Relaxed structures from a DFT study of the Σ3 (33-2)/(-1 -1 14)[1-10] asymmetric tilt grain boundary in bcc Ta

They can include metastable forms and reference structures, such as a clean host or a free molecule. Learned potentials proposed many of the starting structures, and made any amorphous part.

One form of the boundary (Ta116), relaxed in r2SCAN:
116
Lattice="4.6737 0 0 0 16.4413 0.0135 0 -4.2084 27.3917" pbc="T T T"
Ta 3.505 0.751 0.341
Ta 3.505 11.699 0.34
Ta 3.505 6.238 0.368
Ta 1.168 13.203 1.041
Ta 1.168 2.23 1.07
Ta 1.168 7.735 1.054
Ta 3.505 3.739 1.758
Ta 3.505 9.205 1.776
Ta 3.505 14.712 1.754
Ta 1.168 -0.244 2.471
Ta 1.168 5.242 2.482
Ta 1.168 10.709 2.46
Ta 3.505 1.254 3.187
Ta 3.505 6.731 3.165
Ta 3.505 12.203 3.157
Ta 1.168 13.675 3.794
Ta 1.168 2.74 3.893
Ta 1.168 8.231 3.903
Ta 3.505 4.183 4.516
Ta 3.505 9.739 4.605
Ta 3.505 15.181 4.594
Ta 1.168 0.319 5.265
Ta 1.168 5.714 5.298
Ta 1.168 11.16 5.258
Ta 3.505 7.349 5.931
Ta 3.505 12.681 5.981
Ta 3.505 1.646 6.093
Ta 1.168 14.417 6.455
Ta 1.168 3.223 6.735
Ta 1.168 8.597 6.855
Ta 3.505 5.057 7.129
Ta 3.505 10.235 7.457
Ta 1.168 12.248 7.847
Ta 3.505 15.147 7.774
Ta 1.168 0.766 8.136
Ta 1.168 5.64 8.534
Ta 3.505 2.956 8.58
Ta 3.505 7.78 8.835
Ta 1.168 10.029 9.269
Ta 3.505 12.47 9.361
Ta 1.168 14.765 9.53
Ta 3.505 0.61 9.847
Ta 1.168 3 10.073
Ta 3.505 5.34 10.251
Ta 1.168 7.621 10.536
Ta 3.505 9.956 10.802
Ta 1.168 12.305 11.001
Ta 3.505 14.609 11.193
Ta 1.168 0.477 11.446
Ta 3.505 2.818 11.692
Ta 1.168 5.16 11.905
Ta 3.505 7.46 12.156
Ta 1.168 9.776 12.437
Ta 3.505 12.128 12.647
Ta 1.168 14.448 12.851
Ta 3.505 0.294 13.115
Ta 1.168 2.65 13.322
Ta 3.505 4.989 13.554
Ta 1.168 7.266 13.841
Ta 3.505 9.605 14.073
Ta 1.168 11.961 14.28
Ta 3.505 -2.192 14.544
Ta 1.168 0.127 14.749
Ta 3.505 2.48 14.958
Ta 1.168 4.795 15.239
Ta 3.505 7.096 15.491
Ta 1.168 9.437 15.703
Ta 3.505 11.778 15.949
Ta 1.168 -2.354 16.203
Ta 3.505 -0.05 16.394
Ta 1.168 2.299 16.593
Ta 3.505 4.634 16.859
Ta 1.168 6.915 17.144
Ta 3.505 9.256 17.322
Ta 1.168 11.646 17.548
Ta 3.505 -2.51 17.865
Ta 1.168 -0.215 18.034
Ta 3.505 2.227 18.126
Ta 1.168 4.475 18.56
Ta 1.168 9.299 18.815
Ta 3.505 6.616 18.861
Ta 3.505 11.49 19.259
Ta 3.505 0.007 19.548
Ta 1.168 -2.891 19.622
Ta 1.168 2.021 19.938
Ta 1.168 7.198 20.266
Ta 3.505 3.658 20.54
Ta 3.505 9.033 20.66
Ta 3.505 -2.162 20.941
Ta 1.168 10.609 21.302
Ta 1.168 -0.426 21.415
Ta 1.168 4.907 21.464
Ta 3.505 1.096 22.137
Ta 3.505 6.542 22.097
Ta 3.505 11.937 22.13
Ta 1.168 -2.925 22.801
Ta 1.168 2.517 22.79
Ta 1.168 8.072 22.879
Ta 3.505 4.024 23.492
Ta 3.505 9.516 23.502
Ta 3.505 -1.419 23.601
Ta 1.168 0.052 24.238
Ta 1.168 5.524 24.23
Ta 1.168 11.002 24.208
Ta 3.505 1.547 24.935
Ta 3.505 7.013 24.913
Ta 3.505 12.5 24.924
Ta 1.168 -2.457 25.641
Ta 1.168 3.05 25.619
Ta 1.168 8.516 25.637
Ta 3.505 4.52 26.342
Ta 3.505 10.025 26.325
Ta 3.505 -0.948 26.354
Ta 1.168 6.017 27.027
Ta 1.168 0.556 27.055
Ta 1.168 11.505 27.054

One form of the boundary (Ta242), relaxed in r2SCAN:
242
Lattice="9.3474 0 0.0034 4.6737 16.4413 0.0023 -4.6934 -6.4081 28.6254" pbc="T T T"
Ta 3.52 0.731 0.349
Ta 8.164 0.734 0.261
Ta 3.512 6.274 0.314
Ta 8.175 6.232 0.36
Ta 3.503 11.69 0.37
Ta 8.18 11.692 0.381
Ta 1.151 2.222 0.995
Ta 5.864 2.217 0.984
Ta 5.855 7.745 1.054
Ta 10.502 7.725 1.072
Ta 5.849 13.188 1.079
Ta 10.507 13.2 1.058
Ta 3.51 3.779 1.722
Ta 8.182 3.774 1.719
Ta 3.508 9.214 1.78
Ta 8.178 9.191 1.805
Ta 8.181 14.69 1.8
Ta 12.852 14.692 1.754
Ta 5.841 5.272 2.43
Ta 10.52 5.267 2.43
Ta 5.849 10.701 2.497
Ta 10.507 10.7 2.499
Ta 1.197 -0.262 2.62
Ta 5.822 -0.265 2.557
Ta 8.174 1.305 2.998
Ta 3.51 6.762 3.145
Ta 3.52 1.324 3.17
Ta 8.178 6.665 3.248
Ta 3.504 12.162 3.194
Ta 8.179 12.169 3.181
Ta 1.264 2.853 3.723
Ta 5.757 2.864 3.721
Ta 10.519 13.58 3.815
Ta 5.864 8.23 3.903
Ta 10.493 8.222 3.913
Ta 5.843 13.557 3.866
Ta 3.506 4.303 4.522
Ta 12.857 15.146 4.458
Ta 8.183 15.294 4.543
Ta 3.502 9.71 4.61
Ta 8.182 9.671 4.637
Ta 8.178 3.767 4.815
Ta 0.381 0.899 5.332
Ta 6.583 0.879 5.32
Ta 1.118 5.74 5.277
Ta 5.89 5.745 5.277
Ta 5.856 11.088 5.401
Ta 10.501 11.115 5.375
Ta 3.504 7.314 5.942
Ta 3.504 12.797 5.99
Ta 8.176 12.816 5.978
Ta 3.494 1.376 6.106
Ta 8.179 7.188 6.051
Ta 10.407 14.927 6.241
Ta 5.959 14.981 6.244
Ta 1.246 3.326 6.666
Ta 5.749 3.322 6.665
Ta 5.856 8.56 6.838
Ta 10.499 8.576 6.825
Ta 3.501 4.998 7.161
Ta 8.167 2.046 7.418
Ta 8.177 10.333 7.384
Ta 3.504 10.374 7.374
Ta 8.175 4.772 7.477
Ta 8.177 -1.029 7.597
Ta 5.846 12.698 7.695
Ta 10.506 12.666 7.709
Ta 3.504 -1.419 7.887
Ta 1.26 0.814 8.117
Ta 5.738 0.806 8.106
Ta 1.174 5.986 8.332
Ta 5.828 5.981 8.331
Ta 3.495 2.926 8.639
Ta 3.503 7.92 8.779
Ta 8.176 7.87 8.767
Ta 5.823 10.281 9.061
Ta 10.531 10.261 9.07
Ta 3.508 12.639 9.241
Ta 8.173 12.555 9.289
Ta 1.126 -1.581 9.519
Ta 5.878 -1.585 9.518
Ta 0.588 3.231 9.597
Ta 6.408 3.227 9.596
Ta 3.505 0.597 9.795
Ta 8.173 0.765 9.862
Ta 3.504 5.46 10.129
Ta 8.173 5.481 10.231
Ta 5.84 7.807 10.455
Ta 10.512 7.799 10.469
Ta 3.506 10.096 10.662
Ta 8.172 10.094 10.663
Ta 5.83 12.393 10.923
Ta 10.521 12.39 10.925
Ta 3.503 -1.751 11.184
Ta -1.173 -1.717 11.183
Ta 1.181 0.663 11.37
Ta 5.822 0.665 11.368
Ta 3.511 2.981 11.562
Ta 8.169 2.949 11.757
Ta 1.189 5.241 11.78
Ta 5.816 5.253 11.791
Ta 3.508 7.573 12.042
Ta 8.168 7.622 12.079
Ta 5.834 9.905 12.335
Ta 10.515 9.906 12.328
Ta 3.503 12.227 12.558
Ta 8.172 12.233 12.572
Ta 1.16 -1.864 12.795
Ta 5.844 -1.86 12.789
Ta -1.177 0.423 13.021
Ta 3.504 0.476 13.028
Ta 1.176 2.795 13.266
Ta 5.824 2.805 13.271
Ta 3.51 5.099 13.444
Ta 8.168 5.15 13.483
Ta 1.174 7.393 13.725
Ta 5.828 7.396 13.74
Ta 3.508 9.716 13.96
Ta 8.166 9.731 13.974
Ta 5.831 12.064 14.204
Ta 10.517 12.082 14.184
Ta -1.179 -2.048 14.443
Ta 3.508 -2.03 14.423
Ta 1.172 0.303 14.654
Ta 5.831 0.318 14.667
Ta 3.51 2.639 14.887
Ta 8.164 2.641 14.902
Ta 1.17 4.884 15.144
Ta 5.828 4.935 15.183
Ta 3.514 7.229 15.356
Ta 8.163 7.24 15.361
Ta 1.168 9.611 15.603
Ta 5.834 9.559 15.599
Ta 3.494 11.894 15.838
Ta 8.178 11.898 15.833
Ta 1.166 -2.198 16.056
Ta 5.835 -2.193 16.07
Ta -1.177 0.128 16.299
Ta 3.504 0.129 16.292
Ta 1.171 2.413 16.549
Ta 5.83 2.462 16.586
Ta 3.523 4.781 16.836
Ta 8.149 4.794 16.847
Ta 1.169 7.085 16.871
Ta 5.827 7.053 17.066
Ta 3.516 9.369 17.259
Ta 8.158 9.372 17.257
Ta 5.835 11.785 17.443
Ta 10.511 11.752 17.445
Ta -1.183 -2.356 17.703
Ta 3.509 -2.359 17.704
Ta 1.166 -0.06 17.964
Ta 5.833 -0.062 17.966
Ta -1.174 2.235 18.159
Ta 3.498 2.228 18.172
Ta 1.165 4.553 18.396
Ta 5.835 4.574 18.499
Ta 1.165 9.269 18.766
Ta 5.833 9.438 18.832
Ta 2.93 6.807 19.032
Ta 8.751 6.803 19.03
Ta 3.46 11.619 19.109
Ta 8.213 11.616 19.108
Ta 1.166 -2.52 19.338
Ta 5.831 -2.605 19.387
Ta -1.193 -0.227 19.557
Ta 3.516 -0.246 19.567
Ta 5.836 2.114 19.849
Ta 1.162 2.165 19.86
Ta 5.843 7.108 19.988
Ta 8.164 4.048 20.296
Ta 3.51 4.053 20.296
Ta 3.601 9.229 20.521
Ta 8.078 9.22 20.51
Ta 5.834 11.453 20.74
Ta 3.493 -2.664 20.932
Ta -1.168 -2.632 20.918
Ta 1.161 11.064 21.031
Ta 1.162 -0.299 21.243
Ta 1.163 5.262 21.15
Ta 1.172 7.988 21.209
Ta 5.834 -0.34 21.253
Ta 5.837 5.037 21.466
Ta -1.161 1.458 21.802
Ta 3.482 1.474 21.789
Ta 3.59 6.713 21.963
Ta 8.093 6.708 21.961
Ta -1.068 -4.892 22.387
Ta 3.379 -4.947 22.384
Ta 5.845 8.658 22.522
Ta 1.162 -2.782 22.65
Ta 5.834 -2.763 22.637
Ta 1.159 2.846 22.576
Ta 5.834 2.721 22.686
Ta 3.482 -1.053 23.227
Ta -1.162 -1.08 23.252
Ta 8.22 4.295 23.35
Ta 8.958 9.135 23.295
Ta 2.755 9.155 23.307
Ta 3.448 4.289 23.35
Ta 1.16 6.267 23.812
Ta 5.837 0.324 24.018
Ta 1.156 0.364 23.99
Ta 1.155 -5.26 24.084
Ta 5.832 5.731 24.106
Ta -3.519 -5.112 24.17
Ta -1.155 1.813 24.714
Ta 3.474 1.804 24.724
Ta -1.181 -3.546 24.812
Ta 3.495 -3.523 24.761
Ta 3.582 7.17 24.907
Ta 8.074 7.181 24.905
Ta 1.159 -2.134 25.446
Ta 5.834 -2.128 25.433
Ta 1.161 3.369 25.379
Ta 5.829 3.272 25.483
Ta 5.819 8.71 25.457
Ta 1.164 8.729 25.63
Ta 8.141 10.297 26.007
Ta -1.168 -0.666 26.128
Ta 3.489 -0.666 26.131
Ta 3.517 10.299 26.07
Ta -1.181 4.768 26.197
Ta 3.498 4.763 26.197
Ta 1.157 -4.655 26.827
Ta 1.16 0.843 26.823
Ta 5.831 0.82 26.847
Ta -3.514 -4.658 26.873
Ta 1.156 6.26 26.908
Ta 5.828 6.256 26.905
Ta 3.489 -3.154 27.549
Ta -1.169 -3.166 27.569
Ta -1.164 2.309 27.556
Ta 3.483 2.29 27.574
Ta 3.475 7.817 27.643
Ta 8.187 7.813 27.632
Ta 1.158 -1.658 28.246
Ta 5.835 -1.656 28.257
Ta 1.163 3.802 28.267
Ta 5.827 3.76 28.313
Ta 5.818 9.303 28.278
Ta 1.174 9.301 28.367

One form of the boundary (Ta230), relaxed in r2SCAN:
230
Lattice="9.3474 0 0.0003 4.6737 16.4413 0.0095 -0.0038 7.0239 27.2019" pbc="T T T"
Ta 8.187 8.953 0.334
Ta 8.187 14.458 0.294
Ta 12.845 14.469 0.306
Ta 3.504 3.485 0.419
Ta 8.18 3.499 0.379
Ta 3.5 8.947 0.37
Ta 5.837 10.441 1.026
Ta 10.523 10.457 0.992
Ta 5.846 15.936 1.049
Ta 5.836 5 1.114
Ta 10.52 4.998 1.11
Ta 10.511 15.943 1.052
Ta 8.186 11.947 1.69
Ta 3.501 11.952 1.694
Ta 3.506 1.003 1.789
Ta 8.179 1.002 1.783
Ta 8.184 6.507 1.766
Ta 3.501 6.463 1.87
Ta 5.838 13.426 2.353
Ta 10.52 13.429 2.351
Ta 1.181 2.502 2.496
Ta 5.829 2.505 2.497
Ta 5.825 7.971 2.506
Ta 10.534 7.978 2.491
Ta 8.179 3.972 3.107
Ta 12.851 14.943 3.143
Ta 3.504 9.461 3.191
Ta 8.182 9.492 3.15
Ta 8.181 14.939 3.152
Ta 3.504 3.931 3.287
Ta 5.838 10.927 3.796
Ta 10.521 10.928 3.787
Ta 5.87 16.512 3.826
Ta 10.486 16.515 3.83
Ta 5.81 5.478 3.943
Ta 10.546 5.474 3.939
Ta 8.182 7.132 4.534
Ta 3.505 12.442 4.512
Ta 8.18 12.439 4.507
Ta 8.179 1.388 4.684
Ta 3.502 6.925 4.677
Ta 3.504 1.399 4.85
Ta 5.862 14.158 5.006
Ta 10.497 14.16 5.008
Ta 1.141 2.984 5.317
Ta 5.867 2.986 5.318
Ta 5.81 8.395 5.391
Ta 10.547 8.4 5.385
Ta 8.177 4.831 5.712
Ta 3.504 10 6.003
Ta 8.18 10.038 5.994
Ta 3.502 4.275 6.127
Ta 12.854 14.84 6.309
Ta 8.18 15.108 6.261
Ta 5.81 11.992 6.382
Ta 10.548 11.992 6.382
Ta 5.785 16.977 6.625
Ta 10.573 16.978 6.628
Ta 1.213 5.666 6.931
Ta 5.792 5.665 6.933
Ta 8.178 2.771 7.191
Ta 3.503 7.551 7.394
Ta 8.18 7.62 7.396
Ta 5.848 9.823 7.815
Ta 10.509 9.825 7.815
Ta 8.179 12.353 7.836
Ta 3.504 12.271 7.906
Ta 5.863 14.598 8.044
Ta 10.496 14.599 8.047
Ta 8.179 17.152 8.171
Ta 12.854 16.853 8.32
Ta 1.37 2.973 8.375
Ta 5.636 2.974 8.375
Ta 3.502 5.179 8.826
Ta 8.178 5.202 8.784
Ta 5.845 7.462 9.116
Ta 10.511 7.465 9.118
Ta 3.504 9.804 9.343
Ta 8.178 9.816 9.326
Ta 5.855 12.163 9.504
Ta 10.502 12.165 9.506
Ta 3.506 14.468 9.685
Ta 8.178 14.539 9.653
Ta 5.883 16.852 9.852
Ta 10.476 16.853 9.853
Ta 8.181 2.719 10.12
Ta 3.502 2.732 10.205
Ta 1.158 5.014 10.426
Ta 5.848 5.011 10.428
Ta 3.501 7.348 10.726
Ta 8.18 7.318 10.703
Ta 5.842 9.649 10.962
Ta 10.513 9.648 10.965
Ta 8.178 12.003 11.14
Ta 3.504 12.003 11.152
Ta 5.858 14.353 11.313
Ta 10.5 14.35 11.31
Ta 8.176 16.657 11.539
Ta 12.856 16.664 11.545
Ta 5.841 18.986 11.786
Ta 10.515 18.981 11.775
Ta 3.499 4.877 12.081
Ta 8.18 4.85 12.062
Ta 1.165 7.141 12.383
Ta 5.841 7.145 12.366
Ta 3.503 9.481 12.602
Ta 8.177 9.47 12.59
Ta 5.849 11.837 12.774
Ta 10.506 11.83 12.783
Ta 3.508 14.174 12.971
Ta 8.176 14.166 12.98
Ta 5.846 16.509 13.18
Ta 10.511 16.503 13.169
Ta 12.853 18.822 13.422
Ta 8.178 18.822 13.457
Ta 5.84 4.659 13.741
Ta 1.165 4.659 13.776
Ta 3.507 6.978 14.029
Ta 8.172 6.972 14.018
Ta 5.843 9.315 14.218
Ta 10.51 9.307 14.227
Ta 8.17 11.644 14.424
Ta 3.512 11.651 14.415
Ta 5.841 14.011 14.608
Ta 10.515 14 14.596
Ta 8.177 16.335 14.832
Ta 12.853 16.34 14.815
Ta 5.838 18.63 15.136
Ta 10.519 18.604 15.117
Ta 3.503 4.5 15.423
Ta 8.177 4.495 15.412
Ta 1.162 6.816 15.653
Ta 5.842 6.823 15.659
Ta 3.518 9.131 15.888
Ta 8.16 9.128 15.885
Ta 10.514 11.478 16.046
Ta 5.84 11.477 16.058
Ta 3.505 13.832 16.233
Ta 8.176 13.832 16.236
Ta 10.517 16.133 16.472
Ta 5.838 16.163 16.495
Ta 8.171 18.469 16.77
Ta 12.86 18.467 16.772
Ta 10.517 20.749 16.992
Ta 5.838 20.762 17.078
Ta 3.542 6.628 17.345
Ta 8.136 6.629 17.346
Ta 5.841 8.942 17.545
Ta 10.512 9.013 17.513
Ta 3.517 11.315 17.692
Ta 8.163 11.318 17.694
Ta 5.84 13.664 17.872
Ta 10.514 13.676 17.855
Ta 3.508 16.016 18.08
Ta 8.173 16.019 18.082
Ta 5.841 18.278 18.414
Ta 10.516 18.301 18.372
Ta 8.382 20.507 18.823
Ta 12.648 20.508 18.823
Ta 1.164 6.627 18.878
Ta 5.839 6.328 19.027
Ta 3.523 8.882 19.151
Ta 8.155 8.883 19.154
Ta 10.514 11.21 19.291
Ta 5.839 11.128 19.362
Ta 3.51 13.656 19.383
Ta 8.17 13.658 19.383
Ta 5.838 15.86 19.802
Ta 10.516 15.93 19.804
Ta 5.84 20.709 20.007
Ta 8.226 17.815 20.265
Ta 12.806 17.815 20.266
Ta 3.445 6.502 20.57
Ta 8.233 6.503 20.573
Ta 3.471 11.489 20.816
Ta 8.208 11.488 20.816
Ta 5.838 8.373 20.937
Ta 1.164 8.64 20.889
Ta 10.516 19.205 21.071
Ta 5.838 13.443 21.203
Ta 10.514 13.481 21.195
Ta 5.841 18.65 21.486
Ta 3.471 15.08 21.813
Ta 8.208 15.085 21.807
Ta 8.151 20.495 21.88
Ta 12.878 20.496 21.88
Ta 3.521 9.321 22.19
Ta 8.156 9.322 22.192
Ta 10.514 22.082 22.348
Ta 10.516 16.556 22.52
Ta 5.839 22.093 22.514
Ta 5.838 11.042 22.69
Ta 10.513 11.039 22.686
Ta 5.836 16.349 22.664
Ta 3.473 18.007 23.258
Ta 8.208 18.002 23.255
Ta 3.532 6.966 23.368
Ta 8.148 6.968 23.372
Ta 3.497 12.552 23.411
Ta 8.18 12.554 23.402
Ta 10.515 19.55 23.911
Ta 5.837 8.542 24.046
Ta 5.836 13.989 24.048
Ta 10.514 14.02 24.007
Ta 1.167 8.538 24.055
Ta 5.839 19.509 24.091
Ta 3.485 15.502 24.707
Ta 8.194 15.509 24.691
Ta 8.189 20.975 24.7
Ta 12.837 20.979 24.702
Ta 3.498 10.051 24.847
Ta 8.181 10.054 24.845
Ta 10.518 17.018 25.328
Ta 5.835 16.974 25.432
Ta 5.839 22.478 25.415
Ta 10.513 22.477 25.408
Ta 5.832 11.533 25.508
Ta 10.518 11.528 25.504
Ta 3.507 7.538 26.146
Ta 8.172 7.545 26.148
Ta 3.498 18.483 26.088
Ta 8.182 18.481 26.083
Ta 3.495 13.024 26.206
Ta 8.181 13.04 26.172
Ta 10.519 14.534 26.828
Ta 5.838 19.982 26.819
Ta 10.514 19.995 26.778
Ta 1.173 9.012 26.892
Ta 5.831 9.023 26.903
Ta 5.831 14.528 26.864

One form of the boundary (Ta119), relaxed in r2SCAN:
119
Lattice="4.6737 0 0 0 16.4413 0.0054 -2.3369 2.6231 28.1508" pbc="T T T"
Ta 3.505 8.952 0.335
Ta 3.505 14.438 0.268
Ta 3.505 3.512 0.443
Ta 1.168 10.445 0.972
Ta 1.168 15.932 1.029
Ta 1.168 4.999 1.163
Ta 3.505 11.936 1.661
Ta 3.505 1.014 1.789
Ta 3.505 6.481 1.853
Ta 1.168 13.43 2.32
Ta 1.168 2.511 2.536
Ta 1.168 7.958 2.519
Ta 3.505 14.948 3.097
Ta 3.505 9.441 3.156
Ta 3.505 3.979 3.283
Ta 1.168 10.924 3.735
Ta 1.168 16.484 3.789
Ta 1.168 5.456 4.011
Ta 3.505 12.462 4.458
Ta 3.505 1.407 4.708
Ta 3.505 6.922 4.667
Ta 1.168 14.144 5.006
Ta 1.168 2.971 5.345
Ta 1.168 8.419 5.345
Ta 3.505 10.076 5.934
Ta 3.505 4.295 6.17
Ta 3.505 15.191 6.156
Ta 1.168 11.965 6.323
Ta 1.168 17.02 6.537
Ta 1.168 5.801 6.857
Ta 3.505 7.698 7.358
Ta 3.505 12.52 7.737
Ta 1.168 9.886 7.767
Ta 3.505 1.014 8.001
Ta 1.168 14.767 7.953
Ta 1.168 3.207 8.243
Ta 3.505 5.346 8.755
Ta 1.168 7.585 9.068
Ta 3.505 9.996 9.258
Ta 1.168 12.364 9.384
Ta 3.505 14.775 9.515
Ta 1.168 17.118 9.681
Ta 3.505 2.935 10.047
Ta 1.168 5.169 10.366
Ta 3.505 7.508 10.654
Ta 1.168 9.854 10.861
Ta 3.505 12.242 11.011
Ta 1.168 14.598 11.157
Ta 3.505 16.902 11.389
Ta 1.168 2.721 11.686
Ta 3.505 5.017 12.007
Ta 1.168 7.322 12.279
Ta 3.505 9.705 12.471
Ta 1.168 12.08 12.634
Ta 3.505 14.426 12.83
Ta 1.168 16.723 13.063
Ta 3.505 2.537 13.384
Ta 1.168 4.816 13.67
Ta 3.505 7.157 13.902
Ta 1.168 9.537 14.075
Ta -1.168 11.917 14.248
Ta 1.168 14.257 14.48
Ta -1.168 16.536 14.766
Ta 1.168 2.35 15.087
Ta -1.168 4.647 15.32
Ta 1.168 6.994 15.516
Ta -1.168 9.368 15.679
Ta 1.168 11.752 15.871
Ta -1.168 14.057 16.142
Ta 1.168 16.353 16.464
Ta -1.168 2.171 16.761
Ta 1.168 4.476 16.993
Ta -1.168 6.831 17.139
Ta 1.168 9.22 17.289
Ta -1.168 11.565 17.496
Ta 1.168 13.905 17.784
Ta -1.168 16.138 18.103
Ta 1.168 1.955 18.469
Ta -1.168 4.298 18.635
Ta 1.168 6.709 18.766
Ta -1.168 9.077 18.891
Ta 1.168 11.488 19.082
Ta -1.168 13.728 19.395
Ta 1.168 15.867 19.907
Ta -1.168 18.06 20.149
Ta 1.168 4.307 20.197
Ta -1.168 6.554 20.413
Ta 1.168 9.188 20.383
Ta -1.168 11.375 20.792
Ta 1.168 13.273 21.293
Ta 1.168 2.054 21.613
Ta 1.168 7.109 21.827
Ta -1.168 3.882 21.994
Ta -1.168 14.779 21.979
Ta -1.168 8.997 22.216
Ta 1.168 10.654 22.805
Ta 1.168 16.102 22.805
Ta 1.168 4.929 23.143
Ta -1.168 17.667 23.442
Ta -1.168 12.151 23.483
Ta -1.168 6.612 23.692
Ta 1.168 13.618 24.139
Ta 1.168 2.59 24.361
Ta 1.168 8.15 24.415
Ta -1.168 15.095 24.867
Ta -1.168 9.632 24.994
Ta -1.168 4.126 25.053
Ta 1.168 11.116 25.631
Ta 1.168 16.563 25.614
Ta 1.168 5.644 25.83
Ta -1.168 12.593 26.297
Ta -1.168 18.059 26.36
Ta -1.168 7.138 26.489
Ta 1.168 14.075 26.987
Ta 1.168 3.141 27.121
Ta 1.168 8.629 27.178
Ta -1.168 15.562 27.707
Ta -1.168 10.122 27.815
Ta -1.168 4.636 27.882

One form of the boundary (Ta121), relaxed in r2SCAN:
121
Lattice="4.6737 0 0.0021 0 16.4413 -0.0014 -2.3491 7.3438 28.6013" pbc="T T T"
Ta 2.337 0 0
Ta 2.337 10.94 0.177
Ta 0 1.51 0.602
Ta 0 6.991 0.639
Ta 0 12.425 0.885
Ta 2.337 2.992 1.18
Ta 2.337 8.485 1.418
Ta 2.337 13.928 1.578
Ta 0 4.513 1.954
Ta 0 15.442 2.165
Ta 0 9.903 2.254
Ta 2.337 6.078 2.624
Ta 2.337 16.942 2.735
Ta 2.337 11.399 2.999
Ta 0 2.07 3.374
Ta 0 7.342 3.633
Ta 0 12.862 3.673
Ta 2.337 3.798 3.831
Ta 2.337 8.933 4.261
Ta 2.337 14.396 4.366
Ta 0 16.147 4.892
Ta 0 4.653 5.122
Ta 0 10.163 5.217
Ta 2.337 1.707 5.264
Ta 2.337 6.591 5.459
Ta 2.337 11.764 5.833
Ta 0 13.764 6.303
Ta 0 2.056 6.734
Ta 2.337 16.004 6.685
Ta 2.337 4.339 6.88
Ta 0 6.923 6.951
Ta 2.338 9.18 7.196
Ta 0 11.407 7.696
Ta 2.337 13.653 7.97
Ta 0 16.026 8.207
Ta 2.337 18.382 8.353
Ta 0 4.31 8.474
Ta 2.337 6.652 8.6
Ta 0.001 8.94 8.932
Ta 2.337 11.207 9.275
Ta 0 13.547 9.582
Ta 2.337 15.877 9.823
Ta 0 18.241 9.988
Ta 2.337 4.148 10.125
Ta 0 6.448 10.315
Ta 2.337 8.718 10.571
Ta 0.001 11.041 10.904
Ta 2.337 13.371 11.211
Ta 0 15.724 11.438
Ta 2.337 18.077 11.618
Ta 0 3.96 11.796
Ta 2.337 6.254 12.001
Ta 0.001 8.541 12.262
Ta 2.337 10.86 12.543
Ta 0 13.217 12.827
Ta 2.337 15.573 13.056
Ta 0 17.904 13.259
Ta 2.337 3.766 13.466
Ta 0.001 6.064 13.675
Ta 2.337 8.369 13.917
Ta 0 10.711 14.162
Ta 2.337 13.072 14.441
Ta 0 15.414 14.686
Ta 2.337 17.719 14.928
Ta 0 20.017 15.137
Ta 2.337 5.879 15.344
Ta 0 8.21 15.547
Ta 2.337 10.566 15.776
Ta 0 12.923 16.06
Ta 2.337 15.242 16.341
Ta 0 17.529 16.602
Ta 2.337 19.822 16.807
Ta 0 5.705 16.985
Ta 2.337 8.058 17.165
Ta 0 10.412 17.392
Ta 2.337 12.742 17.699
Ta 0 15.064 18.032
Ta 2.337 17.335 18.288
Ta 0 19.635 18.478
Ta 2.337 5.542 18.615
Ta 0 7.906 18.78
Ta 2.337 10.235 19.021
Ta 0 12.576 19.328
Ta 2.337 14.842 19.671
Ta 0 17.13 20.003
Ta 2.337 19.473 20.129
Ta 0 5.4 20.25
Ta 2.337 7.756 20.396
Ta 0 10.13 20.633
Ta 2.337 12.375 20.907
Ta 0 14.602 21.407
Ta 2.337 16.86 21.652
Ta 0 19.443 21.723
Ta 0 7.779 21.918
Ta 2.337 21.727 21.869
Ta 2.337 10.018 22.3
Ta 0 12.019 22.77
Ta 0 17.191 23.144
Ta 0.001 22.075 23.339
Ta 2.337 13.62 23.387
Ta 2.337 19.13 23.481
Ta 2.337 7.636 23.711
Ta 0 9.387 24.237
Ta 0 14.85 24.342
Ta 0 19.985 24.772
Ta 2.337 10.921 24.93
Ta 2.337 16.441 24.97
Ta 2.337 21.712 25.229
Ta 0.001 12.384 25.604
Ta 0 6.84 25.868
Ta 0 17.704 25.979
Ta 2.337 13.88 26.349
Ta 2.337 8.341 26.438
Ta 2.337 19.269 26.649
Ta 0.001 9.855 27.025
Ta 0.001 15.298 27.185
Ta 0 20.791 27.423
Ta 2.338 11.358 27.718
Ta 2.337 16.792 27.964
Ta 2.337 22.273 28.001
Ta 0.001 12.842 28.426
